Relaxed point defects in Mg2Sn2AsP3 (C2)

Each is one defect in a periodic cell, named by the atoms that it adds and removes. Nearby atoms may have rearranged, and its site needn't be the most stable one. Unless it was free, the lattice is the bulk crystal's, which may come from another functional.

Li in place of one Mg atom (As12LiMg23P36Sn24, charge -1), relaxed in r2SCAN+rVV10:
96
Lattice="1.0996 8.8666 10.5922 -1.0996 8.8666 -10.5922 -12.9807 5.9111 0.0312" pbc="T T T"
P -2.433 10.269 -7.884
P -8.938 13.267 -7.928
Sn -4.373 11.732 -7.306
Sn -10.93 14.679 -7.28
P -6.342 10.294 -6.628
P -12.892 13.282 -6.618
Li -1.741 8.878 -5.983
Mg -8.261 11.813 -5.967
As -3.697 7.426 -5.31
As -10.297 10.339 -5.272
As -3.802 13.271 -5.284
As -10.295 16.232 -5.285
Mg -5.767 8.835 -4.613
Mg -12.336 11.846 -4.613
Mg -5.815 14.763 -4.602
Mg -12.346 17.693 -4.587
P -1.272 10.252 -3.984
P -1.249 4.385 -3.938
P -7.721 7.343 -3.929
P -7.738 13.247 -3.928
Sn -3.199 5.871 -3.308
Sn -9.672 8.803 -3.271
Sn -3.156 11.736 -3.284
Sn -9.69 14.708 -3.274
P -5.14 10.311 -2.64
P -11.646 13.267 -2.621
P -5.143 16.218 -2.636
P -11.639 19.165 -2.635
Sn -0.613 2.898 -2.009
Sn -7.1 5.841 -1.998
Sn -0.63 8.821 -2.037
Sn -7.098 11.751 -1.999
Sn -0.611 14.703 -1.998
Sn -7.102 17.663 -1.99
P -2.55 7.331 -1.347
P -9.045 10.295 -1.332
P -2.562 13.249 -1.346
P -9.048 16.198 -1.335
Mg -4.459 2.953 -0.67
Mg -4.464 8.856 -0.68
Mg -10.964 11.82 -0.662
Mg -4.466 14.775 -0.663
Mg -10.967 17.722 -0.662
Mg -10.963 5.908 -0.65
As -6.493 7.372 0.015
As -12.972 10.323 0.037
As -0.007 10.322 -0.001
As -6.493 13.282 0.015
As 0.001 16.231 0.005
As -6.484 19.192 0.018
Mg -2.02 5.901 0.681
Mg -8.522 8.856 0.703
Mg -2.021 11.823 0.691
Mg -8.514 14.772 0.705
Mg -2.009 17.74 0.724
Mg -8.512 20.679 0.705
P -3.932 4.38 1.368
P -10.429 7.337 1.384
P -3.937 10.288 1.361
P -10.428 13.246 1.38
P -3.93 16.197 1.37
P -10.429 19.152 1.368
Sn -5.878 5.837 2.021
Sn -12.404 8.767 2.047
Sn -5.874 11.759 2.029
Sn -12.374 14.712 2.039
Sn -5.865 17.666 2.033
Sn -12.358 20.634 2.068
P -1.349 13.271 2.65
P -1.348 7.349 2.655
P -7.836 10.311 2.664
P -7.834 16.223 2.669
Sn -3.307 8.797 3.296
Sn -9.806 11.744 3.311
Sn -3.288 14.738 3.336
Sn -9.794 17.673 3.306
P -5.252 7.335 3.958
P -11.745 10.282 3.968
P -5.241 13.25 3.96
P -11.736 16.203 3.974
Mg -0.68 5.891 4.622
Mg -7.174 8.853 4.63
Mg -0.671 11.827 4.614
Mg -7.158 14.771 4.633
As -2.693 10.326 5.306
As -9.185 13.279 5.317
Mg -4.72 11.818 5.995
Mg -11.208 14.771 6.01
P -0.139 7.33 6.654
P -6.633 10.286 6.665
Sn -2.08 8.798 7.319
Sn -8.581 11.748 7.328
P -4.04 13.266 7.957
P -10.531 16.224 7.972
P -1.446 10.285 9.255
P -7.947 13.247 9.259

Li in place of one Mg atom (As12LiMg23P36Sn24, charge +1), relaxed in r2SCAN+rVV10:
96
Lattice="1.0996 8.8666 10.5922 -1.0996 8.8666 -10.5922 -12.9807 5.9111 0.0312" pbc="T T T"
P -2.474 10.364 -7.998
P -9.039 13.286 -7.887
Sn -4.396 11.801 -7.345
Sn -10.852 14.914 -7.253
P -6.324 10.307 -6.684
P -0.668 7.096 -6.393
Li -1.561 9.38 -6.052
Mg -8.261 11.811 -5.954
As -3.019 7.249 -5.617
As -10.3 10.344 -5.298
As -3.814 13.311 -5.314
As -10.327 16.292 -5.168
Mg -5.736 8.989 -4.641
Mg -5.83 14.775 -4.597
Mg -12.384 11.728 -4.545
Mg -12.361 17.814 -4.527
P -7.625 7.38 -3.988
P -1.19 4.196 -3.919
P -1.236 10.348 -3.912
P -7.73 13.24 -3.924
Sn -3.019 5.791 -3.349
Sn -9.637 8.804 -3.296
Sn -3.155 11.809 -3.3
Sn -9.668 14.683 -3.222
P -11.649 13.253 -2.661
P -5.092 10.333 -2.638
P -5.17 16.23 -2.643
P -11.624 19.215 -2.586
Sn -0.578 2.787 -1.955
Sn -7.056 5.868 -2.043
Sn -0.595 8.825 -2.04
Sn -7.092 11.742 -1.997
Sn -0.617 14.735 -1.987
Sn -7.121 17.673 -1.992
P -2.536 7.336 -1.419
P -9.047 10.291 -1.351
P -2.582 13.295 -1.363
P -9.068 16.221 -1.317
Mg -4.471 2.979 -0.739
Mg -4.488 8.81 -0.708
Mg -10.962 11.831 -0.689
Mg -4.494 14.79 -0.686
Mg -10.921 5.838 -0.646
Mg -10.975 17.766 -0.616
As -0.012 4.454 -0.048
As -6.537 7.377 -0.001
As -6.499 13.282 0.003
As -12.971 16.221 0.019
As -6.504 19.225 0.004
As -0.002 16.226 0.051
Mg -2.114 11.681 0.52
Mg -2.069 5.914 0.643
Mg -8.535 8.877 0.696
Mg -8.527 14.769 0.697
Mg -2.027 17.726 0.696
Mg -8.551 20.7 0.707
P -4.011 4.403 1.325
P -4.004 10.222 1.338
P -3.934 16.191 1.345
P -10.518 7.356 1.381
P -10.443 13.246 1.358
P -10.484 19.223 1.444
Sn -5.938 5.866 2.019
Sn -12.446 8.889 2.031
Sn -5.878 11.761 2.007
Sn -12.391 14.697 2.03
Sn -5.877 17.662 1.991
Sn -12.574 20.503 2.073
P -1.454 13.016 2.51
P -1.371 7.333 2.624
P -7.845 16.237 2.644
P -7.852 10.332 2.654
Sn -3.241 14.608 3.181
Sn -3.33 8.77 3.28
Sn -9.806 11.78 3.302
Sn -9.812 17.661 3.304
P -5.289 7.327 3.959
P -11.74 10.322 3.979
P -5.236 13.266 3.953
P -11.733 16.175 3.966
Mg -0.683 5.928 4.615
Mg -7.17 8.886 4.602
Mg -0.693 11.752 4.575
Mg -7.154 14.796 4.603
As -2.719 10.295 5.287
As -9.172 13.306 5.308
Mg -4.724 11.798 5.964
Mg -11.203 14.77 6.015
P -0.142 7.343 6.658
P -6.653 10.285 6.657
Sn -2.1 8.789 7.308
Sn -8.576 11.772 7.314
P -3.985 13.327 7.852
P -10.459 16.175 7.991
P -7.875 13.25 9.228
P -1.477 10.259 9.257

In in place of one Sn atom (As6InMg12P18Sn11, charge +1), relaxed in r2SCAN+rVV10:
48
Lattice="3.795 -8.8666 5.2883 3.795 8.8666 5.2883 -5.3907 0 10.6078" pbc="T T T"
In 1.13 2.858 2.345
P 1.301 -1.516 3.914
P 1.32 4.506 4.145
Mg -0.603 -0.076 4.663
As 3.269 -5.043 5.727
Mg 1.64 -2.958 5.974
Mg 1.846 2.956 6.054
P -0.134 1.45 6.614
P 2.48 -6.796 7.235
Sn 4.347 -0.143 7.221
Sn 4.404 5.831 7.311
P 2.409 -1.568 7.905
P 2.465 4.402 8.014
Sn 0.437 -5.828 8.473
Sn 0.492 -0.079 8.554
Sn 0.474 5.823 8.596
P 4.945 1.303 9.149
P -1.445 -1.502 9.263
P -1.445 4.288 9.256
Mg 3.106 -2.931 9.915
Mg -3.31 0.046 9.948
Mg 3.148 2.91 9.92
As 1.037 7.464 10.533
As 1.091 -4.44 10.568
As 1.165 1.389 10.585
Mg 5.573 -0.021 11.193
Mg -0.935 -2.977 11.285
Mg -0.764 2.944 11.314
P 3.468 4.481 11.877
P 3.692 -1.53 11.962
P -2.599 1.363 11.962
Sn 1.677 -6 12.56
Sn 1.733 -0.115 12.619
Sn 1.618 5.97 12.599
P -0.263 -7.45 13.253
P -0.181 -1.64 13.309
P -0.262 4.466 13.277
Sn -2.294 -6.116 13.906
Sn -2.083 -0.119 13.885
Sn -2.172 5.917 13.991
P 2.379 1.467 14.481
Mg 0.467 2.987 15.214
Mg 0.508 -3.042 15.283
As -1.555 1.45 15.868
As -1.513 7.445 15.966
Mg 2.793 0.034 16.542
P 0.936 -1.589 17.261
P 0.964 4.361 17.321

In in place of one Sn atom (As6InMg12P18Sn11, atomic moments summing to 0.5 μB), loosely relaxed in r2SCAN+rVV10:
48
Lattice="3.795 -8.8666 5.2883 3.795 8.8666 5.2883 -5.3907 0 10.6078" pbc="T T T"
P -0.134 1.195 2.261
P 1.236 -1.687 4.018
P 1.297 4.574 4.112
Mg -0.522 0.04 4.516
As 3.77 1.418 5.275
Mg 1.743 2.92 5.96
Mg 1.75 -3.012 6.066
P -0.193 1.424 6.632
In 4.36 -5.337 7.317
Sn 4.403 -0.043 7.332
Sn 4.399 5.8 7.307
P 2.41 4.385 7.924
P 2.431 -1.476 7.981
Sn 0.501 -6.114 8.559
Sn 0.437 -0.061 8.576
Sn 0.496 5.88 8.582
P -1.465 -1.592 9.222
P -1.457 4.399 9.242
P 4.985 1.468 9.279
Mg -3.337 -0.034 9.911
Mg 2.98 2.941 9.916
Mg 3.142 -2.822 10.002
As 1.153 -4.483 10.517
As 0.857 1.516 10.622
As 1.168 7.432 10.551
Mg -0.926 -3.034 11.237
Mg 5.746 0.086 11.278
Mg -1.302 2.903 11.331
P 3.64 4.311 11.938
P 3.721 -1.366 11.992
P -3.307 1.203 12.154
Sn 1.696 5.809 12.548
Sn 1.684 -5.944 12.59
Sn 1.664 -0.009 12.59
P -0.235 -1.54 13.174
P -0.316 4.377 13.161
P -0.254 -7.403 13.282
Sn -2.234 -5.959 13.911
Sn -2.16 5.902 13.931
Sn -2.235 -0.225 13.961
P 2.266 1.409 14.58
Mg 0.507 -2.854 15.172
Mg 0.358 2.974 15.163
As -1.574 -4.235 15.723
As -1.524 7.363 15.913
Mg 2.889 -0.001 16.6
P 0.936 4.339 17.214
P 0.959 -1.499 17.28

In in place of one Sn atom (As12InMg24P36Sn23, charge -1), relaxed in r2SCAN+rVV10:
96
Lattice="1.0996 8.8666 10.5922 -1.0996 8.8666 -10.5922 -12.9807 5.9111 0.0312" pbc="T T T"
P -2.469 10.288 -7.939
P -8.924 13.252 -7.912
Sn -4.396 11.715 -7.303
Sn -10.889 14.719 -7.325
P -6.369 10.286 -6.628
P -12.828 13.255 -6.619
Mg -1.779 8.874 -5.998
Mg -8.27 11.809 -5.95
As -3.791 7.372 -5.286
As -10.294 10.323 -5.259
As -3.803 13.277 -5.303
As -10.295 16.233 -5.287
Mg -5.814 8.862 -4.599
Mg -12.319 11.821 -4.586
Mg -5.816 14.767 -4.606
Mg -12.303 17.759 -4.594
P -1.25 4.375 -3.961
P -1.229 10.295 -3.95
P -7.727 7.342 -3.918
P -7.733 13.249 -3.923
Sn -3.185 5.837 -3.285
Sn -3.177 11.759 -3.295
Sn -9.681 14.717 -3.277
Sn -9.682 8.791 -3.249
P -5.139 10.318 -2.638
P -11.626 13.267 -2.621
P -5.142 16.226 -2.645
P -11.623 19.18 -2.604
Sn -0.601 2.926 -1.992
Sn -7.098 5.844 -1.987
Sn -0.61 8.799 -2.018
Sn -7.109 11.75 -1.993
Sn -0.607 14.717 -2.008
Sn -7.104 17.666 -1.992
P -2.562 7.346 -1.36
P -2.552 13.247 -1.353
P -9.044 10.288 -1.32
P -9.045 16.201 -1.332
Mg -4.457 2.95 -0.664
Mg -4.463 8.869 -0.676
Mg -10.983 11.801 -0.651
Mg -4.474 14.764 -0.685
Mg -10.943 5.917 -0.644
Mg -10.957 17.727 -0.646
As -6.47 7.371 0.018
As -12.978 10.334 0.031
As -0.001 10.322 0.001
As -6.493 13.28 0.015
As -0.007 16.252 -0.002
As -6.488 19.193 0.017
Mg -2.004 5.891 0.659
Mg -8.518 8.832 0.716
Mg -2.024 11.817 0.682
Mg -8.522 14.764 0.704
Mg -2.041 17.736 0.707
Mg -8.509 20.684 0.711
P -3.925 4.375 1.372
P -10.411 7.322 1.364
P -3.942 10.298 1.365
P -10.424 13.237 1.385
P -3.955 16.187 1.352
P -10.428 19.161 1.387
Sn -5.871 5.827 2.022
In -12.371 8.79 2.048
Sn -5.892 11.755 2.032
Sn -12.371 14.694 2.036
Sn -5.885 17.663 2.029
Sn -12.37 20.639 2.041
P -1.357 7.346 2.645
P -1.347 13.27 2.641
P -7.85 10.317 2.668
P -7.846 16.218 2.668
Sn -3.311 8.791 3.29
Sn -9.826 11.745 3.342
Sn -3.304 14.716 3.293
Sn -9.803 17.666 3.319
P -5.258 7.335 3.954
P -11.743 10.307 3.996
P -5.246 13.252 3.96
P -11.747 16.197 3.969
Mg -0.661 5.894 4.613
Mg -7.177 8.858 4.624
Mg -0.681 11.815 4.604
Mg -7.157 14.78 4.639
As -2.7 10.323 5.299
As -9.171 13.298 5.325
Mg -4.719 11.814 5.993
Mg -11.208 14.771 6.012
P -0.149 7.338 6.649
P -6.633 10.286 6.661
Sn -2.077 8.811 7.321
Sn -8.571 11.761 7.326
P -4.044 13.259 7.96
P -10.544 16.221 7.973
P -1.443 10.301 9.246
P -7.939 13.243 9.264

Cu in place of one Mg atom (As6CuMg11P18Sn12, charge +1), relaxed in r2SCAN+rVV10:
48
Lattice="3.795 -8.8666 5.2883 3.795 8.8666 5.2883 -5.3907 0 10.6078" pbc="T T T"
P 1.228 4.394 3.923
P 0.991 -1.482 4.015
Cu -0.66 0.041 4.615
As 3.768 -4.461 5.288
As 3.779 1.479 5.286
As 3.765 7.383 5.283
Mg 1.713 2.935 5.937
Mg 1.727 -2.948 5.974
P -0.202 1.293 6.478
Sn 4.338 -5.997 7.321
Sn 4.451 -0.066 7.267
Sn 4.324 5.858 7.309
P 2.48 -1.507 7.909
P 2.397 4.354 7.918
P 2.486 -7.556 8.088
Sn 0.499 -0.057 8.514
Sn 0.512 -6.031 8.603
Sn 0.507 5.873 8.58
P -1.432 -1.537 9.217
P 5.064 1.408 9.221
P -1.438 4.382 9.234
Mg 3.119 -2.93 9.892
Mg -3.36 -0.014 9.911
Mg 3.114 2.923 9.885
As 1.326 7.439 10.537
As 1.087 -4.437 10.571
As 1.066 1.449 10.565
Mg -0.955 -2.944 11.275
Mg 5.545 0.02 11.315
Mg -0.953 2.937 11.271
P 3.6 -1.515 11.947
P 3.684 4.311 11.936
P -2.893 1.416 11.966
Sn 1.757 -5.963 12.55
Sn 1.627 -0.072 12.605
Sn 1.771 5.834 12.573
P -0.201 -7.408 13.239
P -0.236 4.416 13.196
P -0.358 -1.515 13.274
Sn -2.202 -5.972 13.868
Sn -2.344 -0.054 13.931
Sn -2.194 5.849 13.873
P 2.317 1.415 14.537
Mg 0.413 -2.974 15.194
Mg 0.422 2.994 15.191
Mg 2.96 0.029 16.55
P 1.028 -1.535 17.202
P 0.918 4.412 17.258

Cu in place of one Mg atom (As6CuMg11P18Sn12, charge +3), loosely relaxed in r2SCAN+rVV10:
48
Lattice="3.795 -8.8666 5.2883 3.795 8.8666 5.2883 -5.3907 0 10.6078" pbc="T T T"
P 1.096 -1.602 4.104
Cu -0.513 -0.075 4.46
As 3.181 1.177 5.571
Mg 1.699 3.371 5.906
P 0.863 0.954 6.028
Mg 1.789 -3.103 6.053
Sn 4.312 -5.992 7.348
Sn 4.267 5.862 7.329
Sn 4.443 -0.252 7.435
P 2.586 -1.782 8.037
P 2.325 4.449 8.02
P 2.455 -7.493 8.188
Sn 0.694 -0.234 8.401
Sn 0.385 -6.065 8.594
Sn 0.447 6.004 8.628
P 5.072 -4.355 9.097
P -1.391 -1.484 9.087
P 5.016 1.375 9.268
P -1.451 4.457 9.306
Mg -3.288 0.008 9.909
Mg 3.074 2.885 9.877
Mg 3.207 -2.981 10.083
As 1.005 1.426 10.42
As 1.048 -4.386 10.505
As 1.397 7.515 10.54
Mg -1.037 -2.862 11.231
Mg -0.988 2.883 11.269
Mg 5.617 0.027 11.36
P 3.65 4.266 11.919
P 3.611 -1.416 11.99
P -2.926 1.417 12.012
Sn 1.574 -0.026 12.517
Sn 1.77 5.816 12.514
Sn 1.344 -5.596 12.688
P -0.252 4.429 13.144
P -0.234 -7.412 13.231
P -0.348 -1.505 13.261
Sn -2.14 5.928 13.84
Sn -2.273 -6.017 13.882
Sn -2.365 -0.141 13.867
P 2.161 1.426 14.523
Mg 0.343 -2.923 15.249
Mg 0.373 3.129 15.191
As -1.604 -4.524 15.874
As -1.555 7.415 15.897
Mg 2.991 0.054 16.482
P 1.071 -1.457 17.175
P 0.867 4.416 17.291

Cu in place of one Mg atom (As6CuMg11P18Sn12, charge -3), relaxed in r2SCAN+rVV10:
48
Lattice="3.795 -8.8666 5.2883 3.795 8.8666 5.2883 -5.3907 0 10.6078" pbc="T T T"
P 1.088 -1.39 3.973
P 1.287 4.376 3.981
Cu -0.602 0.069 4.575
As 3.696 7.4 5.231
As 3.855 -4.31 5.397
As 3.905 1.219 5.634
Mg 1.603 -3.006 5.87
Mg 1.856 2.828 5.983
P -0.197 1.347 6.469
Sn 4.384 5.969 7.289
Sn 4.376 -5.989 7.358
P 2.108 -1.655 7.853
Sn 4.544 -0.523 7.856
P 2.432 4.461 7.885
P 2.492 -7.533 8.066
Sn 0.332 -0.127 8.459
Sn 0.532 -6.007 8.579
Sn 0.518 5.94 8.602
P 5.097 1.66 9.245
P -1.393 4.381 9.205
P -1.627 -1.505 9.259
Mg 3.17 -2.846 9.8
Mg 3.048 2.956 9.833
Mg -3.482 0.068 9.959
As 1.149 -4.395 10.549
As 1.039 1.416 10.498
As 1.334 7.476 10.568
Mg -0.889 -2.893 11.237
Mg 5.531 0.131 11.214
Mg -0.927 2.938 11.272
P -2.83 -4.351 11.935
P 3.637 -1.459 11.918
P 3.566 4.285 11.919
P -2.837 1.423 12.036
Sn 1.768 -5.968 12.529
Sn 1.68 -0.021 12.596
Sn 1.685 5.829 12.59
P -0.259 -7.288 13.269
P -0.264 -1.485 13.252
P -0.19 4.276 13.297
Sn -2.131 5.786 13.821
Sn -2.195 -5.762 13.94
Sn -2.21 -0.044 14.064
P 2.363 1.425 14.572
Mg 0.522 -2.946 15.184
Mg 0.374 2.845 15.358
Mg 3.03 -0.002 16.597
P 1.197 -1.6 17.156

Cu in place of one Mg atom (As6CuMg11P18Sn12, atomic moments summing to 0.6 μB), relaxed in r2SCAN+rVV10:
48
Lattice="3.795 -8.8666 5.2883 3.795 8.8666 5.2883 -5.3907 0 10.6078" pbc="T T T"
P 1.244 4.376 3.93
P 1.038 -1.458 4.005
Cu -0.631 0.04 4.612
As 3.774 -4.467 5.299
As 3.783 7.374 5.283
Mg 1.743 -2.944 5.959
Mg 1.732 2.91 5.951
P -0.192 1.296 6.49
Sn 4.358 -6.017 7.321
Sn 4.451 -0.074 7.277
Sn 4.355 5.863 7.321
P 2.485 -1.519 7.92
P 2.419 4.364 7.921
P 2.497 -7.554 8.085
Sn 0.505 -0.065 8.519
Sn 0.532 -6.034 8.593
Sn 0.52 5.868 8.598
P -1.422 -1.539 9.231
P 5.066 1.408 9.231
P -1.425 4.374 9.237
Mg 3.128 -2.96 9.901
Mg -3.353 -0.021 9.917
Mg 3.125 2.928 9.89
As 1.313 7.452 10.547
As 1.099 -4.456 10.58
As 1.087 1.444 10.567
Mg -0.929 -2.966 11.279
Mg 5.567 0.004 11.315
Mg -0.929 2.933 11.275
P 3.624 -1.527 11.948
P 3.688 4.33 11.938
P -2.861 1.417 11.965
Sn 1.765 -5.991 12.562
Sn 1.659 -0.079 12.605
Sn 1.766 5.842 12.575
P -0.208 -7.417 13.244
P -0.22 4.41 13.21
P -0.318 -1.523 13.269
Sn -2.192 -5.98 13.877
Sn -2.302 -0.072 13.925
Sn -2.189 5.832 13.88
P 2.337 1.415 14.536
Mg 0.423 -2.994 15.2
Mg 0.437 2.974 15.2
As -1.59 1.471 15.896
Mg 2.961 0.005 16.551
P 1.024 -1.543 17.213
P 0.93 4.405 17.262

Cu in place of one Mg atom (As6CuMg11P18Sn12, charge +2, atomic moments summing to 1.7 μB), relaxed in r2SCAN+rVV10:
48
Lattice="3.795 -8.8666 5.2883 3.795 8.8666 5.2883 -5.3907 0 10.6078" pbc="T T T"
P 1.235 4.39 3.941
P 1.053 -1.408 3.957
Cu -0.665 0.011 4.604
As 3.746 -4.476 5.311
As 3.803 1.483 5.299
As 3.782 7.389 5.274
Mg 1.725 2.92 5.941
Mg 1.719 -2.927 5.959
P -0.228 1.284 6.475
Sn 4.395 -6.005 7.332
Sn 4.45 -0.064 7.29
Sn 4.344 5.869 7.294
P 2.471 -1.506 7.896
P 2.4 4.388 7.922
P 2.506 -7.55 8.104
Sn 0.496 -0.082 8.526
Sn 0.482 -6.033 8.604
Sn 0.482 5.888 8.56
P -1.433 -1.538 9.231
P 5.046 1.418 9.246
P -1.437 4.365 9.216
Mg 3.11 -2.939 9.885
Mg -3.356 -0.01 9.914
Mg 3.11 2.939 9.874
As 1.065 1.462 10.547
As 1.092 -4.455 10.563
As 1.26 7.46 10.557
Mg -0.942 -2.951 11.284
Mg 5.556 -0.012 11.302
Mg -0.94 2.96 11.269
P 3.604 -1.501 11.932
P 3.673 4.325 11.923
P -2.849 1.418 11.958
Sn 1.702 -5.993 12.557
Sn 1.628 -0.066 12.584
Sn 1.76 5.845 12.589
P -0.245 -7.423 13.249
P -0.234 4.422 13.2
P -0.312 -1.53 13.269
Sn -2.214 -5.978 13.882
Sn -2.252 -0.044 13.915
Sn -2.198 5.842 13.881
P 2.302 1.403 14.531
Mg 0.412 -2.999 15.201
Mg 0.431 3.013 15.198
Mg 2.9 0.009 16.564
P 0.989 -1.555 17.216
P 0.929 4.41 17.269

Cu in place of one Mg atom (As12CuMg23P36Sn24, charge -1), relaxed in r2SCAN+rVV10:
96
Lattice="1.0996 8.8666 10.5922 -1.0996 8.8666 -10.5922 -12.9807 5.9111 0.0312" pbc="T T T"
P -8.963 13.262 -7.909
P -2.399 10.176 -7.783
Sn -4.354 11.699 -7.303
Sn -10.957 14.685 -7.25
P -6.344 10.288 -6.63
P -12.998 13.376 -6.548
Cu -1.733 8.895 -5.987
Mg -8.259 11.811 -5.96
As -3.636 7.5 -5.342
As -10.308 10.348 -5.276
As -3.8 13.257 -5.293
As -10.284 16.236 -5.268
Mg -5.759 8.837 -4.618
Mg -12.348 11.861 -4.611
Mg -5.807 14.758 -4.599
Mg -12.347 17.68 -4.59
P -1.275 10.172 -4.112
P -1.247 4.385 -3.939
P -7.719 7.345 -3.936
P -7.733 13.248 -3.92
Sn -3.185 5.901 -3.333
Sn -9.671 8.812 -3.275
Sn -3.139 11.689 -3.328
Sn -9.687 14.707 -3.258
P -5.137 10.3 -2.638
P -11.637 13.255 -2.612
P -5.142 16.217 -2.631
P -11.645 19.16 -2.632
Sn -0.627 8.821 -2.081
Sn -0.614 2.898 -2.005
Sn -7.103 5.845 -2.001
Sn -7.092 11.748 -1.995
Sn -0.613 14.701 -1.997
Sn -7.104 17.663 -1.987
P -2.538 7.336 -1.357
P -2.548 13.21 -1.379
P -9.042 10.289 -1.326
P -9.056 16.212 -1.323
Mg -4.466 2.969 -0.687
Mg -4.457 8.851 -0.674
Mg -4.449 14.752 -0.677
Mg -10.963 5.912 -0.646
Mg -10.977 11.797 -0.649
Mg -10.969 17.75 -0.636
As -0.006 4.38 0.039
As -6.486 7.36 0.023
As -0.01 10.326 -0.032
As -6.486 13.283 0.015
As -0.005 16.24 0.005
As -6.49 19.203 0.014
Mg -2.028 5.896 0.677
Mg -8.517 8.849 0.711
Mg -2.016 11.826 0.689
Mg -8.513 14.771 0.704
Mg -2.007 17.742 0.748
Mg -8.521 20.687 0.711
P -3.932 4.362 1.373
P -10.427 7.33 1.399
P -3.933 10.292 1.368
P -10.427 13.242 1.374
P -3.936 16.196 1.355
P -10.455 19.197 1.403
Sn -5.887 5.818 2.036
Sn -5.87 11.767 2.035
Sn -12.378 14.712 2.014
Sn -5.869 17.668 2.024
Sn -12.409 8.731 2.086
Sn -12.388 20.688 2.109
P -1.348 7.348 2.648
P -7.834 10.314 2.667
P -1.36 13.288 2.651
P -7.842 16.231 2.665
Sn -3.306 8.793 3.301
Sn -9.81 11.743 3.31
Sn -3.288 14.765 3.339
Sn -9.804 17.68 3.306
P -5.25 7.329 3.961
P -11.747 10.28 3.979
P -5.24 13.267 3.966
P -11.747 16.203 3.958
Mg -0.683 5.893 4.621
Mg -7.168 8.854 4.631
Mg -0.678 11.831 4.609
Mg -7.169 14.774 4.63
As -2.693 10.324 5.314
As -9.193 13.278 5.317
Mg -4.719 11.824 5.993
Mg -11.215 14.775 6.003
P -0.143 7.332 6.657
P -6.63 10.288 6.667
Sn -2.08 8.8 7.333
Sn -8.584 11.744 7.325
P -4.032 13.293 7.935
P -10.529 16.226 7.968
P -1.447 10.291 9.271
P -7.95 13.246 9.256

Co in place of one Sn atom (As6CoMg12P18Sn11, charge -1, atomic moments summing to 3.1 μB), relaxed in r2SCAN+rVV10:
48
Lattice="3.795 -8.8666 5.2883 3.795 8.8666 5.2883 -5.3907 0 10.6078" pbc="T T T"
P 1.212 4.26 3.757
P 1.256 -1.554 3.969
Mg -0.653 0.034 4.532
As 3.783 1.461 5.284
As 3.861 -4.63 5.496
Mg 1.743 2.987 5.897
Mg 1.873 -3.005 5.978
P -0.146 1.428 6.626
Co 4.433 -6.026 7.349
Sn 4.423 -0.052 7.307
Sn 4.415 5.837 7.302
P 2.597 -7.277 7.873
P 2.431 4.392 7.919
P 2.464 -1.504 7.952
Sn 0.545 -6.005 8.548
Sn 0.484 -0.066 8.572
Sn 0.47 5.843 8.574
P -1.466 -1.516 9.258
P 5.04 1.437 9.253
P -1.482 4.39 9.254
Mg 3.178 -3.026 9.876
Mg 3.103 2.952 9.907
Mg -3.364 0.054 9.972
As 1.098 -4.452 10.579
As 1.06 1.46 10.605
As 1.119 7.387 10.569
Mg -0.928 -2.962 11.29
Mg 5.619 0.033 11.314
Mg -1.017 2.924 11.299
P 3.675 -1.533 11.904
P 3.679 4.398 11.929
P -3.003 1.519 12.039
Sn 1.703 -5.979 12.6
Sn 1.719 -0.085 12.603
Sn 1.723 5.854 12.593
P -0.254 4.415 13.223
P -0.259 -7.418 13.251
P -0.253 -1.516 13.266
Sn -2.233 -0.043 13.845
Sn -2.258 5.808 13.903
Sn -2.19 -5.937 13.967
P 2.354 1.434 14.524
Mg 0.422 2.954 15.195
Mg 0.343 -2.996 15.252
As -1.582 7.364 15.894
Mg 2.877 0 16.562
P 0.967 -1.53 17.243
P 0.962 4.36 17.256

Co in place of one Sn atom (As6CoMg12P18Sn11, charge +1), loosely relaxed in r2SCAN+rVV10:
48
Lattice="3.795 -8.8666 5.2883 3.795 8.8666 5.2883 -5.3907 0 10.6078" pbc="T T T"
P 1.291 -1.565 3.958
Mg -0.603 0.027 4.554
As 3.898 -4.681 5.602
Mg 1.729 2.928 5.878
Mg 1.853 -2.976 6.017
P -0.161 1.415 6.643
Co 4.459 -6.021 7.33
Sn 4.425 -0.028 7.306
Sn 4.411 5.82 7.301
P 2.735 -7.19 7.873
P 2.404 4.386 7.864
P 2.487 -1.49 7.958
Sn 0.575 -5.925 8.522
Sn 0.486 -0.068 8.584
Sn 0.48 5.859 8.57
P 4.977 -4.682 8.932
P -1.456 -1.524 9.258
P 5.018 1.436 9.276
Mg 3.191 -2.977 9.885
Mg -3.383 0.03 9.939
Mg 3.058 2.958 9.87
As 1.13 7.411 10.546
As 1.139 -4.426 10.569
As 1.016 1.478 10.604
Mg -0.917 -2.953 11.292
Mg 5.665 0.054 11.304
Mg -1.029 2.986 11.273
P 3.708 -1.492 11.918
P 3.674 4.414 11.886
P -2.799 -4.499 12.033
P -3.08 1.581 12.038
Sn 1.694 -5.975 12.586
Sn 1.723 -0.057 12.582
Sn 1.722 5.883 12.573
P -0.27 -1.474 13.248
P -0.217 4.388 13.224
P -0.253 -7.422 13.253
Sn -2.213 5.795 13.836
Sn -2.229 0.002 13.889
Sn -2.193 -5.994 13.992
P 2.291 -4.451 14.511
P 2.436 1.445 14.488
Mg 0.363 -2.95 15.234
Mg 0.513 2.97 15.219
As -1.557 1.513 15.893
As -1.595 7.324 15.88
Mg 2.891 0.013 16.549
P 0.958 -1.516 17.234
